Relaxed point defects in W3Ta (Cmcm)

Each is one defect in a periodic cell, named by the atoms that it adds and removes. Nearby atoms may have rearranged, and its site needn't be the most stable one. Unless it was free, the lattice is the bulk crystal's, which may come from another functional.

Cu in place of one Ta atom (CuTa15W48), relaxed in r2SCAN:
64
Lattice="6.3892 -9.0364 0 6.3892 9.0364 0 -6.3892 0 9.0421" pbc="T T T"
W 6.393 -7.884 1.132
W 4.782 -5.632 1.132
W 3.226 -3.379 1.132
Cu 6.393 -3.433 1.132
W 9.56 -3.379 1.132
W 4.833 -1.153 1.132
W 7.953 -1.153 1.132
W 1.589 -1.129 1.132
Ta 3.201 1.123 1.132
W 6.393 1.126 1.132
Ta 9.586 1.123 1.132
W 1.615 3.405 1.132
W 4.774 3.39 1.132
W 8.012 3.39 1.132
Ta 6.393 5.641 1.132
W 4.808 7.908 1.132
W 3.206 -5.646 3.386
Ta 6.393 -5.614 3.37
W 1.621 -3.386 3.395
W 4.789 -3.38 3.369
W 7.997 -3.38 3.369
W 6.393 -1.154 3.372
W 0.004 -1.134 3.391
Ta 3.208 -1.125 3.387
Ta 9.578 -1.125 3.387
W -1.575 1.139 3.387
W 1.583 1.139 3.387
W 4.813 1.129 3.389
W 7.973 1.129 3.389
W 3.191 3.39 3.386
Ta 6.393 3.399 3.394
W 4.776 5.651 3.395
W 4.779 -5.642 5.645
Ta 6.393 -3.393 5.637
W 1.618 3.394 5.645
W 1.618 -5.642 5.66
Ta 0.004 -3.393 5.668
W 3.198 -3.378 5.653
W -1.578 -1.131 5.653
W 1.585 -1.131 5.653
W 4.812 -1.131 5.653
W 7.975 -1.131 5.653
Ta -3.191 1.126 5.653
W 0.004 1.139 5.653
Ta 3.198 1.126 5.653
W 6.393 1.139 5.652
W 4.779 3.394 5.66
W 3.199 5.658 5.653
W 1.583 -7.897 7.919
Ta 0.004 -5.614 7.936
W -1.6 -3.38 7.936
W 1.608 -3.38 7.936
W 4.776 -3.386 7.911
W 0.004 -1.154 7.933
Ta -3.181 -1.125 7.919
Ta 3.189 -1.125 7.919
W -1.576 1.129 7.917
W 1.584 1.129 7.917
W 4.814 1.139 7.919
W -3.198 3.39 7.92
Ta 0.004 3.399 7.912
W 3.206 3.39 7.92
W 1.621 5.651 7.911
W 0.004 7.902 7.914

Cu in place of one W atom (CuTa16W47), relaxed in r2SCAN:
64
Lattice="6.3892 -9.0364 0 6.3892 9.0364 0 -6.3892 0 9.0421" pbc="T T T"
W 6.382 -7.903 1.13
W 4.778 -5.654 1.13
W 3.195 -3.38 1.13
Ta 6.397 -3.403 1.13
W 9.578 -3.391 1.13
W 1.58 -1.124 1.13
W 4.808 -1.132 1.13
W 7.966 -1.138 1.13
Ta 3.175 1.141 1.13
W 6.383 1.136 1.13
Ta 9.581 1.12 1.13
Cu 1.635 3.394 1.13
W 4.739 3.394 1.13
W 7.997 3.387 1.13
Ta 6.384 5.639 1.13
W 4.81 7.908 1.13
W 3.197 -5.656 3.391
Ta 6.408 -5.641 3.363
W 1.614 -3.387 3.391
W 4.784 -3.394 3.383
W -0.001 -1.139 3.393
Ta 3.194 -1.118 3.386
W 6.386 -1.135 3.389
Ta 9.583 -1.125 3.39
W -1.575 1.135 3.389
W 1.583 1.143 3.378
W 4.803 1.134 3.384
W 7.968 1.131 3.391
W 3.201 3.381 3.401
Ta 6.387 3.397 3.391
W 1.623 5.636 3.377
W 4.773 5.647 3.392
W 4.774 -5.649 5.65
W 3.196 -3.38 5.646
W 4.808 -1.131 5.648
Ta -3.195 1.121 5.65
W -0.001 1.141 5.648
W 1.611 3.387 5.643
Ta 0 5.634 5.644
W 1.611 -5.649 5.66
Ta 0 -3.402 5.658
W -1.581 -1.131 5.655
W 1.579 -1.131 5.652
W 7.968 -1.131 5.651
Ta 3.195 1.121 5.653
W 6.388 1.141 5.655
W 4.774 3.387 5.653
W 3.196 5.657 5.656
W 1.583 -7.894 7.924
Ta 0.019 -5.641 7.94
W -1.605 -3.394 7.92
W 1.623 -3.401 7.925
W 4.773 -3.389 7.911
Ta -3.195 -1.118 7.917
W -0.003 -1.135 7.914
Ta 3.193 -1.125 7.913
W -1.586 1.134 7.918
W 1.579 1.131 7.912
W 4.814 1.135 7.914
W -3.189 3.381 7.902
Ta -0.003 3.397 7.911
W 3.197 3.381 7.911
W 1.614 5.649 7.912
W -0.001 7.898 7.91
